Relaxed structures: amorphous Si58Al33Ca9 oxide

A learned potential made each cell by melting and quenching, and DFT then relaxed it at 0 K.

A cell of the glass, with its volume free (Al12Ca3O63Si21), relaxed in r2SCAN+rVV10:
99
Lattice="10.8519 0 0 0 10.8519 0 0 0 10.8519" pbc="T T T"
Si 1.721 2.719 0.161
O 2.393 4.197 0.234
Al 5.65 0.841 0.311
O 1.691 10.207 0.354
Si 10.019 6.709 0.741
O 2.561 6.81 0.676
O 4.031 0.88 0.95
O 6.625 8.434 0.89
O 3.938 9.04 0.954
Si 3.081 10.438 1.165
Ca 6.85 6.007 1.425
O 6.667 0.229 1.521
O 1.908 2.042 1.632
O 10.426 7.954 1.601
O 9.225 5.572 1.696
Al 3.425 7.543 1.925
Ca 10.183 10.06 1.912
Si 6.801 9.582 2.069
O 4.695 6.444 2.438
O 10.736 3.472 2.573
Al 3.26 1.718 2.755
O 8.23 9.518 2.779
O 2.87 10.704 2.786
Si 10.042 4.916 2.955
O 5.614 9.141 3.149
O 4.775 2.176 3.441
O 2.553 8.099 3.427
O 0.279 5.945 3.511
O 10.845 0.895 3.608
Si 0.563 2.436 3.606
O 7.431 7.207 3.581
O 2.137 2.4 4.041
Si 4.487 5.885 3.989
O 8.997 4.502 4.136
O 10.239 9.304 4.147
O 5.429 4.599 4.166
Al 8.669 8.467 4.227
Al 2.954 9.671 4.246
O 2.936 5.615 4.29
Al 1.601 6.736 4.297
Si 6.215 8.076 4.253
Si 5.109 3.085 4.759
Si 0.089 10.559 4.849
O 5.025 7.181 4.869
O 0.209 3.177 5.114
O 7.142 9.02 5.236
O 1.608 10.173 5.176
O 4.225 10.07 5.363
Si 9.665 3.998 5.536
O 6.392 2.656 5.648
O 3.89 3.122 5.775
Al 2.15 3.169 5.777
O 0.908 7.268 5.864
O 9.048 7.709 5.883
O 10.293 0.276 6.179
O 8.794 2.97 6.333
O 10.021 5.274 6.421
Si 10.281 6.848 6.455
O 1.905 4.621 6.754
Si 4.549 10.048 6.913
O 1.882 1.844 6.982
Si 7.349 2.639 6.958
Al 7.418 8.651 6.983
O 6.383 7.295 7.319
Al 0.429 0.956 7.422
O 4.057 6.063 7.413
O 6.103 9.915 7.383
O 3.913 8.644 7.546
O 7.357 1.21 7.66
O 4.281 0.606 7.821
Si 2.98 4.935 7.899
Si 4.94 7.288 7.967
Ca 1.735 8.055 7.951
O 10.417 7.224 8.051
O 7.047 3.691 8.193
Al 3.107 1.972 8.28
O 10.3 1.935 8.417
O 8.431 8.917 8.405
Al 6.059 0.504 8.533
O 3.656 3.611 8.486
O 1.152 10.499 8.467
O 2.195 5.888 9.058
Si 9.512 8.042 9.166
O 4.961 7.443 9.579
O 2.297 1.759 9.838
O 5.984 1.94 9.848
Si 7.037 3.281 9.787
Si 9.94 2.039 9.948
O 10.755 8.866 9.879
Si 0.595 10.337 9.971
O 5.605 10.351 9.968
O 8.443 2.515 10.239
O 8.957 7.09 10.367
O 10.277 0.476 10.568
Al 5.357 8.747 10.597
Si 1.886 5.669 10.661
O 0.134 2.958 10.757
O 6.655 4.4 10.821
O 0.297 5.838 10.839

A cell of the glass, with its volume free (Al12Ca3O63Si21), relaxed in r2SCAN+rVV10:
99
Lattice="11.2895 0 0 0 11.2895 0 0 0 11.2895" pbc="T T T"
Al 7.273 5.744 0.033
Si 9.399 3.733 0.111
O 2.147 3.819 0.223
Al 0.77 9.837 0.355
O 8.621 2.357 0.47
O 5.642 6.177 0.51
O 8.597 4.933 0.795
O 10.819 3.681 1.045
Si 2.922 0.216 1.153
O 1.709 1.266 1.151
O 10.555 9.731 1.155
Al 1.208 2.894 1.288
O 4.004 7.876 1.535
O 2.18 10.041 1.553
Si 5.402 7.078 1.839
O 4.119 0.888 1.921
Si 8.398 1.969 2.049
O 6.682 8.038 2.038
O 6.466 10.621 2.037
O 9.145 0.554 2.189
Si 9.829 10.398 2.41
O 6.867 2.024 2.485
Al 5.69 0.762 2.617
Al 2.805 8.663 2.643
Si 10.552 4.001 2.715
Si 7.07 9.385 2.844
O 0.726 3.148 2.994
O 9.259 3.059 2.973
O 1.531 7.607 3.011
O 8.683 9.427 3.019
O 10.642 5.51 3.137
O 5.414 6.139 3.142
O 10.992 10.706 3.51
O 3.732 9.471 3.866
Al 0.574 6.528 3.955
O 5.147 0.442 4.283
O 6.375 9.382 4.339
O 1.538 5.124 4.533
Al 1.084 2.89 4.731
Si 5.471 5.754 4.692
Si 4.959 10.131 4.652
O 1.251 1.102 4.931
O 4.189 4.792 4.857
Si 0.124 11.242 4.941
O 6.715 4.761 5.076
O 10.76 3.358 5.233
O 11.286 7.351 5.395
O 8.091 2.542 5.505
Si 2.747 4.799 5.509
O 10.037 0.766 5.636
O 5.369 7.027 5.655
Si 9.65 2.421 5.818
O 2.46 3.202 5.812
Ca 3.915 1.368 5.93
O 0.419 9.973 5.877
Si 6.917 3.521 6.1
O 4.625 10.31 6.246
Si 11.034 8.557 6.379
O 9.415 8.871 6.513
O 5.581 2.783 6.621
O 2.722 5.755 6.824
Al 5.582 7.392 7.312
O 6.772 8.865 7.405
Al 9.746 0.527 7.46
O 9.887 2.347 7.494
O 7.663 4.071 7.465
Si 8.33 9.384 7.603
O 8.271 10.999 7.629
Al 5.239 9.847 7.793
O 0.372 8.322 7.889
O 0.592 4.596 8.004
O 11.224 0.094 8.109
O 6.009 5.926 8.093
Si 2.011 5.304 8.201
O 8.677 6.357 8.408
O 4.525 8.342 8.382
Si 7.464 5.308 8.483
O 2.547 0.249 8.605
Al 10.932 3.314 8.641
Ca 5.292 3.576 8.764
O 5.152 11.211 8.84
O 3.089 4.312 8.911
O 8.891 8.916 9.044
Si 1.021 0.528 9.167
O 1.881 6.602 9.188
O 1.004 2.232 9.298
Si 0.676 7.723 9.357
Si 3.855 0.452 9.599
Si 9.044 7.419 9.633
O 3.922 2.059 9.853
O 9.875 3.778 9.886
O 7.079 4.643 9.916
Al 2.493 3.1 10.03
O 10.602 7.139 9.996
Ca 3.661 7.752 10.47
O 1.406 8.611 10.51
O 0.709 11.172 10.558
O 7.97 7.221 10.765
O 3.544 10.981 10.982

A cell of the glass, with its volume free (Al12Ca3O63Si21), relaxed in r2SCAN+rVV10:
99
Lattice="11.0802 0 0 0 11.0802 0 0 0 11.0802" pbc="T T T"
O 9.707 4.742 0.048
O 9.13 1.884 0.117
O 1.663 9.173 0.23
O 5.043 10.128 0.375
Si 8.838 8.964 0.725
O 7.25 5.768 1.148
O 0.09 6.742 1.154
O 7.327 8.968 1.196
Al 10.559 5.125 1.509
O 0.247 0.009 1.64
Al 1.716 10.175 1.647
O 6.613 0.754 1.669
O 4.559 2.42 1.726
O 0.892 4.146 1.686
Al 6.199 10.155 1.778
O 9.859 8.776 1.984
O 2.902 0.282 2.102
Si 11.044 7.767 2.421
Si 7.528 4.999 2.527
O 6.969 3.505 2.644
Si 3.572 1.607 2.719
O 9.266 4.753 2.74
Al 6.123 1.99 2.8
O 1.31 8.726 2.839
Si 10.719 0.606 2.953
Si 1.129 3.309 3.015
O 11.064 2.176 3.119
O 9.116 0.628 3.19
O 2.529 2.67 3.353
O 5.947 9.639 3.397
O 10.82 6.884 3.725
O 7.164 5.913 3.79
O 4.687 1.331 3.869
O 3.513 9.151 3.941
O 2.295 6.641 4.195
Si 2.248 8.24 4.235
Al 9.846 4.134 4.331
O 0.601 4.268 4.252
O 0.203 10.825 4.257
O 6.985 1.286 4.426
Si 8.564 1.309 4.553
Si 4.995 9.335 4.638
Al 0.777 5.966 4.848
O 9.109 2.745 4.974
Al 6.473 6.608 5.172
O 5.298 7.907 5.366
Al 5.533 1.058 5.46
O 10.046 5.377 5.577
O 9.905 8.827 5.591
Si 10.574 10.311 5.596
O 9.153 0.253 5.749
O 1.661 8.629 5.727
O 4.999 10.503 5.761
O 5.389 2.648 6.103
O 5.707 5.442 6.236
O 7.655 7.404 6.241
O 1.346 6.039 6.628
Si 5.158 4.028 6.812
Si 8.936 8.195 6.763
O 3.532 4.252 6.901
O 0.17 10.686 6.965
Si 9.586 5.442 7.105
O 6.962 0.552 7.248
O 8.142 4.767 7.243
Al 1.867 7.77 7.228
Al 8.606 0.002 7.457
Si 2.595 5.358 7.54
O 9.764 7.007 7.608
O 0.82 2.29 7.68
O 3.307 6.805 7.816
Ca 5.638 7.408 7.837
O 8.61 9.388 7.773
O 10.538 4.68 8.163
Al 0.412 0.688 8.284
O 5.846 3.979 8.328
Si 6.103 0.202 8.587
Si 0.595 3.574 8.594
Si 7.33 4.543 8.646
O 9.637 0.695 8.798
O 1.855 4.609 8.805
O 1.17 8.315 8.766
O 5.885 9.657 8.831
O 4.825 1.028 8.922
O 7.237 5.983 9.343
O 1.453 10.93 9.362
O 8.21 3.448 9.465
O 3.517 9.124 9.494
Si 1.935 9.447 9.748
O 7.258 0.539 9.807
O 11.014 2.955 9.934
Ca 10.678 6.833 9.888
Si 4.998 9.161 10.174
Si 8.813 0.576 10.282
O 5.636 7.686 10.378
Si 9.496 3.296 10.456
O 8.814 7.69 10.773
Al 7.162 6.88 10.892
Ca 5.314 1.487 10.997
O 9.271 10.301 10.989
